Relaxed structures: amorphous Zn54Mg27Al19 oxide

A learned potential made each cell by melting and quenching, and DFT then relaxed it at 0 K.

A cell of the glass, with its volume free (Al10Mg13O54Zn26), relaxed in r2SCAN+rVV10:
103
Lattice="10.7377 0 0 0 10.7377 0 0 0 10.7377" pbc="T T T"
O 5.757 6.187 0.023
O 8.988 10.253 0.007
Zn 7.126 0.034 0.163
O 0.771 1.05 0.245
Zn 5.022 7.939 0.245
Mg 9.638 5.806 0.287
Zn 2.547 1.984 0.383
Zn 3.987 10.46 0.431
Zn 7.289 3.294 0.482
O 9.215 3.819 0.67
Zn 4.79 4.523 0.703
O 3.207 8.602 0.767
O 0.727 6.325 0.99
O 5.729 9.719 1.009
O 7.025 1.557 1.335
Mg 10.47 10.55 1.286
O 3.762 1.295 1.729
Mg 1.446 4.639 1.689
Zn 6.82 6.14 1.749
O 6.293 4.256 1.952
O 3.353 4.519 2.053
O 8.697 6.136 2.09
O 5.395 7.236 2.547
Mg 5.561 0.723 2.604
Mg 9.211 4.216 2.573
Zn 0.871 7.433 2.566
O 10.449 9.053 2.645
Zn 3.633 8.755 2.655
Zn 8.24 1.334 2.856
Zn 6.373 8.838 2.882
O 10.124 0.932 2.979
Zn 3.666 2.857 3.065
O 0.348 3.959 3.158
Zn 3.919 6.018 3.184
Zn 9.19 7.466 3.43
O 7.37 10.378 3.415
O 2.589 7.439 3.508
O 4.757 9.749 3.837
O 8.193 3.069 3.859
Mg 6.313 3.792 3.872
Mg 0.767 2.122 4.046
O 5.325 2.137 3.953
Al 10.513 10.237 3.966
O 0.068 6.827 4.26
O 1.273 0.128 4.579
O 2.603 2.501 4.726
O 3.919 4.993 4.823
O 7.829 7.67 4.793
Mg 0.122 4.981 4.887
O 6.442 5.325 5.16
Zn 7.742 9.602 5.174
Mg 4.177 1.519 5.347
Mg 1.742 7.254 5.26
O 9.646 9.777 5.431
Al 8.818 3.199 5.5
O 10.525 2.791 5.648
Al 4.74 9.306 5.558
O 9.047 4.953 5.703
Al 7.816 6.201 5.767
Al 4.953 5.885 5.877
Zn 2.654 3.992 5.955
O 4.383 7.614 6.039
Al 1.9 10.425 6.134
O 1.519 5.532 6.172
O 3.632 10.518 6.168
O 6.236 9.971 6.356
O 1.342 8.791 6.451
O 7.863 2.538 6.792
Al 10.34 8.872 6.779
Zn 6.536 1.21 7.129
O 4.821 2.151 7.121
O 10.078 7.223 7.232
Zn 0.453 2.316 7.375
O 7.457 6.505 7.522
O 1.437 0.624 7.562
O 4.789 5.386 7.578
Zn 0.647 5.779 7.817
O 2.144 3.364 7.882
Zn 3.246 1.561 8.075
Zn 3.719 7.036 8.052
O 9.616 9.646 8.186
Zn 6.042 9.444 8.266
Zn 5.296 3.547 8.369
Mg 8.555 3.595 8.378
Al 8.961 6.589 8.381
Zn 8.874 0.591 8.775
O 9.844 2.196 8.809
O 9.799 5.106 8.848
O 6.936 0.283 8.872
Zn 6.207 5.963 8.94
O 4.953 8.167 8.978
O 2.262 6.118 9.078
O 6.926 3.94 9.354
Al 2.495 4.316 9.358
Mg 1.374 10.672 9.462
O 3.211 0.6 9.698
Al 9.69 8.937 9.823
O 4.047 3.7 9.876
O 8.913 7.382 9.937
O 0.657 8.994 10.169
Mg 10.546 2.691 10.559
Zn 1.809 7.501 10.604
O 1.495 3.697 10.679

A cell of the glass, with its volume free (Al8Mg13O51Zn26), relaxed in r2SCAN+rVV10:
98
Lattice="10.5582 0 0 0 10.5582 0 0 0 10.5582" pbc="T T T"
O 8.388 0.431 0.31
Mg 1.772 2.38 0.358
O 3.148 9.635 0.499
Zn 0.355 5.21 0.845
Mg 6.584 0.852 1.023
O 10.49 9.343 1.002
Zn 4.644 3.322 1.14
O 0.544 1.267 1.402
O 5.464 6.706 1.375
O 1.468 6.834 1.419
O 8.369 7.247 1.518
Mg 1.576 10.192 1.49
Al 9.588 0.304 1.649
O 3.499 1.824 1.621
O 1.542 3.933 1.633
O 6.356 2.664 1.798
Zn 8.076 3.309 1.772
Zn 6.723 8.13 1.841
Zn 10.309 7.742 2.044
Zn 3.97 0.016 2.084
O 9.421 4.512 2.062
O 5.843 9.92 2.29
O 8.965 1.804 2.641
Mg 0.146 2.911 2.69
O 4.092 4.543 2.655
Mg 2.322 5.539 2.702
Al 5.042 5.98 2.903
Zn 8.375 5.883 3.012
O 9.255 10.029 3.217
Mg 3.157 2.864 3.275
O 2.286 10.177 3.29
O 6.529 5.358 3.733
Zn 6.191 3.438 3.779
O 3.889 6.992 3.768
O 9.805 7.002 3.832
O 6.763 7.929 3.993
Al 5.997 9.487 4.05
Al 8.569 0.945 4.159
O 1.468 2.522 4.162
Zn 2.995 8.687 4.195
Zn 8.683 8.599 4.368
O 4.644 2.511 4.543
O 1.971 5.182 4.608
Mg 1.243 0.677 4.721
O 7.523 2.416 4.835
O 7.201 10.488 4.754
O 4.572 9.781 5.002
Mg 6.002 1.324 5.337
O 9.993 3.788 5.266
O 9.861 0.968 5.435
Al 1.205 3.831 5.407
Zn 6.14 6.645 5.388
Zn 0.303 7.211 5.46
Mg 3.084 6.419 5.574
O 1.986 8.068 5.795
Zn 9.12 5.228 6.041
O 9.36 8.5 6.205
Zn 8.854 2.549 6.294
Zn 3.978 2.88 6.328
O 2.241 0.381 6.394
Al 3.924 10.441 6.524
O 7.57 6.082 6.584
O 4.67 6.745 6.638
O 2.148 3.269 6.828
O 0.257 5.77 6.816
Zn 9.423 10.295 6.903
O 5.04 1.126 6.965
Zn 7.984 7.819 7.435
Mg 1.718 9.208 7.465
O 5.286 3.568 7.692
Mg 1.492 1.657 7.911
O 8.09 3.426 7.874
Zn 6.671 4.875 7.878
O 6.327 8.648 7.948
O 3.699 9.359 7.901
O 8.091 0.709 7.971
Al 4.761 7.915 7.979
Mg 6.43 1.873 8.219
O 0.314 10.496 8.309
Zn 0.474 6.494 8.48
Zn 3.835 3.36 8.912
Zn 9.585 3.952 8.9
O 1.369 8.002 9.03
O 8.664 8.367 9.217
Mg 7.272 9.884 9.158
O 2.882 1.773 9.323
O 0.245 2.576 9.315
Zn 9.481 1.168 9.352
O 4.212 7.196 9.492
Zn 3.975 0.132 9.601
O 6.758 5.757 9.592
Zn 10.394 9.077 9.662
O 5.842 0.66 9.791
O 9.932 5.588 9.799
Zn 8.305 6.714 10.207
O 4.246 4.544 10.325
Al 5.192 6.018 10.32
Zn 2.622 7.78 10.556

A cell of the glass, with its volume free (Al10Mg13O54Zn26), relaxed in r2SCAN+rVV10:
103
Lattice="10.7542 0 0 0 10.7542 0 0 0 10.7542" pbc="T T T"
Mg 2.391 7.841 0.044
Zn 9.955 8.538 0.057
Mg 7.12 9.433 0.096
O 6.595 1.833 0.205
O 3.759 6.397 0.234
Al 3.791 4.727 0.728
Zn 2.153 2.183 0.753
O 7.526 4.637 0.754
Zn 7.801 6.524 0.8
O 3.955 1.371 0.987
O 2.198 4.109 1.145
Zn 5.045 7.425 1.21
Zn 4.169 10.139 1.246
O 8.888 2.432 1.419
Mg 9.461 4.446 1.404
O 2.476 9.188 1.468
Al 7.478 1.368 1.633
O 7.814 10.447 1.59
O 0.734 1.358 1.66
O 10.265 9.021 1.896
O 9.377 6.264 2.078
O 6.709 7.52 2.064
Zn 0.975 10.293 2.134
O 4.757 4.31 2.198
Mg 6.718 4.098 2.47
Al 10.182 2.034 2.587
Zn 4.512 2.351 2.613
Zn 1.428 4.779 2.762
Al 10.345 7.501 2.772
O 6.521 2.121 2.936
O 5.126 9.928 2.902
O 10.514 3.74 3.02
O 4.077 7.208 3.032
Zn 8.717 9.945 3.226
O 1.134 6.837 3.327
Zn 2.392 8.393 3.382
Mg 7.627 6.943 3.639
O 9.505 1.02 3.82
Zn 4.166 5.447 3.756
O 7.68 5.002 3.929
Al 5 8.474 3.879
Zn 5.864 0.56 4.045
O 9.282 8.071 4.131
O 1.332 10.141 4.077
O 4.112 1.685 4.391
O 2.485 4.551 4.382
Mg 9.495 4.501 4.469
O 7.327 10.308 4.745
Zn 3.015 0.15 4.773
O 6.136 7.581 4.939
O 3.694 9.041 4.935
Zn 1.534 6.094 5.248
Mg 3.62 3.334 5.395
O 5.114 4.682 5.424
Mg 8.433 0.994 5.458
O 10.307 5.982 5.544
Zn 7.024 4.727 5.733
Al 9.891 7.751 5.784
Zn 0.431 10.483 5.849
O 8.817 3.552 6.106
Mg 6.952 8.952 6.087
Zn 4.936 6.559 6.192
O 2.97 6.765 6.311
O 0.634 8.466 6.388
Mg 2.655 8.753 6.576
O 2.278 10.743 6.672
O 8.62 8.339 6.792
O 9.678 0.428 6.857
O 6.821 1.323 6.91
Zn 9.431 5.158 7.15
O 3.598 2.847 7.254
O 7.544 5.804 7.337
Zn 5.451 2.617 7.532
O 5.586 9.388 7.461
Zn 8.28 2.563 7.641
Al 6.223 0.108 8.129
Zn 2.899 1.034 8.066
Zn 2.955 6.359 8.226
O 4.943 6.535 8.227
O 10.129 6.452 8.391
Mg 8.35 7.349 8.382
Zn 0.599 8.321 8.384
Al 9.271 0.074 8.563
Zn 6.168 5.197 8.624
O 6.805 3.446 8.689
O 2.651 8.3 8.743
O 4.848 1.01 8.915
Zn 2.855 3.62 8.872
O 1.722 5.094 8.852
Mg 4.694 8.406 8.895
O 7.615 10.397 9.071
O 9.223 1.814 9.169
O 10.388 9.703 9.301
O 1.891 1.983 9.509
Zn 0.115 2.564 9.718
Al 0.292 5.678 9.691
O 4.359 3.639 10.178
O 8.157 7.85 10.235
Mg 7.973 3.098 10.326
O 10.17 4.273 10.312
Al 4.989 1.985 10.406
O 0.62 7.125 10.617
O 5.167 9.039 10.676

A cell of the glass, with its volume free (Al8Mg13O51Zn26), relaxed in r2SCAN+rVV10:
98
Lattice="10.4794 0 0 0 10.4794 0 0 0 10.4794" pbc="T T T"
O 5.72 0.719 0.111
O 7.068 4.28 0.187
O 1.734 7.342 0.273
O 8.774 7.136 0.35
Zn 6.73 2.356 0.512
O 2.833 1.523 0.602
Zn 9.837 2.905 0.752
O 4.241 8.796 0.815
Al 8.514 10.37 0.945
Zn 0.082 6.771 1.121
O 10.224 4.801 1.214
O 8.392 1.657 1.292
Al 5.411 9.946 1.323
Mg 4.003 3.037 1.372
O 3.014 4.733 1.451
O 7.095 9.377 1.502
Mg 7.474 7.446 1.7
Mg 4.419 6.162 1.893
Mg 2.453 8.445 1.855
O 0.596 2.244 2.144
Al 2.097 1.308 2.205
O 5.839 2.951 2.178
O 9.686 10.036 2.193
Zn 1.39 4.171 2.333
Zn 7.086 4.418 2.449
O 6.305 6.151 2.559
O 0.617 7.666 2.793
O 2.148 10.167 2.895
O 5.31 10.41 3.04
Mg 9.432 1.443 3.088
O 3.27 2.274 3.09
O 3.332 7.199 3.109
Al 9.834 8.726 3.333
Zn 6.378 1.57 3.376
O 8.306 7.896 3.436
Mg 6.977 9.415 3.723
O 8.39 3.491 3.795
Zn 1.677 6.587 4.031
Zn 3.771 0.015 4.122
O 7.958 0.581 4.196
O 1.266 4.659 4.193
Zn 7.214 6.713 4.572
Mg 4.271 7.65 4.713
Zn 3.787 2.661 4.849
Zn 10.261 3.556 4.762
Zn 1.459 10.029 4.824
O 10.348 1.543 4.881
O 6.034 8.3 5.01
O 10.125 9.339 5.022
O 5.834 2.322 5.111
Al 7.238 3.425 5.145
O 6.677 5.043 5.386
O 2.732 1.024 5.537
O 3.131 9.068 5.48
Al 9.166 0.345 5.659
O 3.677 6.306 5.938
O 1.111 6.807 5.974
Mg 2.018 4.987 6.158
O 3.546 3.705 6.376
Zn 9.97 7.657 6.373
Zn 4.978 5.085 6.502
O 8.168 7.067 6.467
Mg 1.288 1.833 6.565
Mg 6.533 1.333 6.674
O 7.868 2.943 6.738
O 0.44 3.65 6.693
Mg 6.893 8.529 6.733
O 7.784 10.291 6.722
Zn 2.626 7.621 6.889
Zn 3.507 10.397 7.118
Mg 7.748 5.25 7.174
O 10.15 0.74 7.277
Zn 9.439 2.598 7.742
O 5.222 0.575 7.875
O 6.062 5.11 8.071
O 2.552 1.583 8.218
O 10.085 8.43 8.204
Zn 3.303 3.436 8.265
O 3.196 8.706 8.358
Zn 0.37 4.684 8.49
O 2.217 5.069 8.506
O 9.119 5.463 8.549
Al 9.838 10.121 8.639
O 6.523 8.247 8.678
Zn 8.464 7.48 8.902
Zn 6.603 10.173 8.988
O 10.409 2.832 9.403
Zn 1.501 8.64 9.369
Zn 4.173 1.296 9.496
Zn 4.709 7.956 9.522
Al 5.636 4.778 9.69
O 8.421 10.343 9.661
Mg 1.391 1.518 9.759
O 4.602 3.327 9.811
O 0.625 10.278 9.84
Zn 2.703 5.705 10.25
Zn 8.737 5.176 10.415
O 4.736 6.15 10.358

A cell of the glass, with its volume free (Al10Mg13O54Zn26), relaxed in r2SCAN+rVV10:
103
Lattice="10.5306 0 0 0 10.5306 0 0 0 10.5306" pbc="T T T"
Mg 3.828 7.045 0.131
Mg 1.174 10.029 0.054
Zn 7.436 10.041 0.094
Zn 4.576 3.776 0.213
Mg 7.697 3.707 0.335
O 2.825 0.479 0.404
O 1.858 6.674 0.405
O 8.942 5.324 0.476
Zn 7.949 6.893 0.569
O 0.298 1.245 0.684
Al 4.529 0.59 0.919
O 0.239 8.695 1.138
Al 1.82 2.068 1.307
O 4.927 2.232 1.349
O 4.704 7.272 1.84
O 7.986 10.482 1.926
O 8.426 2.905 1.953
Zn 9.866 4.358 1.957
Zn 1.739 7.797 2.141
Zn 9.457 1.264 2.15
O 3.971 4.503 2.185
O 0.961 3.415 2.281
Zn 9.257 9.018 2.271
O 7.826 7.633 2.411
O 5.114 10.248 2.367
O 6.646 5.273 2.538
Zn 6.008 8.532 2.565
O 2.777 1.598 2.788
Al 4.962 5.825 2.764
Al 4.142 2.832 2.98
Mg 6.597 0.829 3.082
Zn 2.14 4.736 3.056
Zn 7.247 3.58 3.301
Al 7.845 6.223 3.445
O 1.754 6.472 3.635
O 2.378 9.043 3.572
O 5.717 2.556 3.725
O 9.384 5.361 3.666
Zn 3.618 10.464 3.673
O 10.457 1 3.752
O 9.827 8.683 4.107
Mg 1.416 2.242 4.332
Zn 0.015 6.928 4.287
O 3.035 3.495 4.405
O 4.659 6.199 4.472
O 6.474 8.664 4.629
Mg 0.855 9.854 4.59
O 7.611 0.766 4.807
Zn 9.217 1.844 4.979
Mg 2.848 7.552 4.983
Zn 8.281 9.458 5.028
O 7.996 3.54 5.108
O 7.262 6.209 5.089
O 4.655 0.757 5.175
Al 5.702 7.279 5.516
Mg 6.281 2.154 5.552
Mg 3.929 4.63 5.64
Al 9.417 4.572 5.595
O 0.113 3.269 5.704
O 1.522 0.782 5.817
O 10.258 6.106 6.041
Zn 5.504 9.835 6.002
O 4.292 8.29 6.121
O 1.355 8.492 6.213
Zn 3.29 1.131 6.447
O 5.579 3.966 6.427
Al 6.934 5.07 6.425
O 3.075 6.033 6.684
O 9.268 9.688 6.771
Zn 1.311 5.735 7.016
Zn 10.208 7.911 7.098
O 6.19 6.547 7.217
O 8.425 4.648 7.29
O 6.65 1.697 7.434
Zn 1.177 2.999 7.38
Mg 0.587 10.364 7.355
O 3.207 2.747 7.603
Mg 2.788 8.679 7.639
Zn 7.864 0.184 7.739
O 6.416 9.366 7.707
O 3.678 10.514 8.048
Mg 5.125 2.971 8.071
Zn 4.445 6.325 8.096
Zn 7.739 3.003 8.249
Mg 7.434 7.738 8.337
O 0.723 1.435 8.519
O 0.851 4.666 8.519
O 9.387 7.126 8.71
Al 5.026 9.61 8.812
O 1.153 9.084 8.857
Zn 9.531 5.117 9.008
O 4.131 8.095 9.051
Zn 2.728 1.509 9.153
O 8.76 0.35 9.469
O 9.121 3.116 9.568
O 6.255 3.6 9.568
Al 9.949 1.603 9.696
O 4.021 5.332 9.696
Zn 2.093 4.88 10.018
Zn 0.357 7.587 9.953
O 5.561 0.039 10.16
O 7.036 8.173 10.17
O 2.524 3.046 10.524

A cell of the glass, with its volume free (Al8Mg13O50Zn25), relaxed in r2SCAN+rVV10:
96
Lattice="10.403 0 0 0 10.403 0 0 0 10.403" pbc="T T T"
Zn 5.791 1.075 0.082
O 2.469 4.361 0.213
O 9.645 5.443 0.292
O 6.282 5.75 0.287
Zn 8.053 6.617 0.31
Mg 8.544 9.794 0.299
O 1.437 1.752 0.38
O 0.053 9.252 0.355
Zn 3.763 9.771 0.54
Mg 3.289 2.513 0.983
Zn 8.694 3.796 1.074
O 6.915 0.136 1.205
Mg 1.03 5.119 1.316
O 1.362 7.194 1.433
O 4.718 8.295 1.431
O 8.598 7.839 1.675
O 3.86 0.703 1.847
Al 0.388 1.733 1.806
Zn 5.553 4.659 1.762
Al 10.316 8.234 1.778
O 9.33 0.733 2.102
O 10.376 3.447 2.064
O 7.148 3.673 2.293
Mg 3.331 7.234 2.264
Zn 6.047 9.284 2.51
O 4.173 3.28 2.562
Zn 7.584 1.304 2.806
O 4.507 5.826 2.968
O 1.278 1.044 3.149
O 1.817 5.322 3.202
Mg 2.763 10.21 3.276
Zn 4.701 1.629 3.537
Al 3.392 4.554 3.525
Zn 8.421 7.237 3.546
O 10.262 8.394 3.559
O 8.907 5.367 3.837
O 2.768 8.325 3.8
Al 7.663 4.096 3.919
Zn 0.168 4.362 3.852
O 6.693 8.008 3.938
Zn 10.117 10.351 3.862
O 6.162 0.378 3.956
Mg 1.247 7.093 4.108
O 8.044 2.454 4.47
Zn 5.658 6.469 4.491
O 3.353 0.852 4.786
Zn 1.787 1.931 4.928
O 3.296 3.798 5.07
O 6.563 4.754 5.119
O 0.661 3.399 5.414
Mg 6.368 9.246 5.477
O 10.365 0.615 5.624
Zn 3.455 8.156 5.607
Zn 9.526 2.344 5.796
O 1 6.317 5.844
O 4.235 6.382 5.792
Zn 6.901 1.672 6.054
Zn 4.866 4.075 6.135
Zn 1.986 4.695 6.267
Zn 3.675 0.77 6.663
O 5.169 2.149 6.695
O 7.506 10.344 6.703
O 6.712 7.747 6.843
O 4.605 9.412 6.754
Mg 7.551 4.658 6.908
Zn 9.46 10.205 7.13
O 8.229 2.812 7.169
Al 0.913 7.395 7.195
O 2.315 8.414 7.179
Zn 5.304 6.565 7.407
O 9.948 8.399 7.525
O 5.819 4.717 7.819
O 2.895 4.175 7.894
Mg 8.287 7.546 7.892
O 8.706 5.703 8.017
Zn 6.464 9.467 8.079
O 2.554 1.376 8.191
Zn 4.182 2.676 8.286
Al 3.65 8.884 8.305
Al 8.979 2.415 8.726
O 1.023 6.384 8.727
O 10.357 3.534 8.759
O 9.553 0.757 8.913
O 4.173 7.196 8.925
Al 10.05 5.232 8.974
Mg 1.747 3.017 9.134
Zn 3.078 5.579 9.203
O 5.039 9.774 9.335
Mg 1.093 0.298 9.484
Zn 6.316 4.087 9.568
O 7.502 8.29 9.576
O 2.485 9.28 9.624
O 7.839 2.916 9.968
Mg 1.233 7.89 9.984
O 4.887 2.669 10.091
Mg 5.634 7.669 10.221
